Relaxed crystal structures

RbInTe (Cmcm), relaxed in r2SCAN:
{"group": "Cmcm", "cell": {"a": 4.497, "b": 19.271, "c": 5.5}, "sites": [["Rb", "4c", 0, 0.1733, 0.25], ["In", "4c", 0, 0.9715, 0.25], ["Te", "4c", 0, 0.37, 0.25]]}

RbInTe (Pnma), relaxed in r2SCAN:
{"group": "Pnma", "cell": {"a": 8.371, "b": 4.481, "c": 13.099}, "sites": [["Rb", "4c", 1.0081, 0.25, 0.797], ["In", "4c", 0.1775, 0.25, 0.4361], ["Te", "4c", 0.306, 0.25, 0.0937]]}
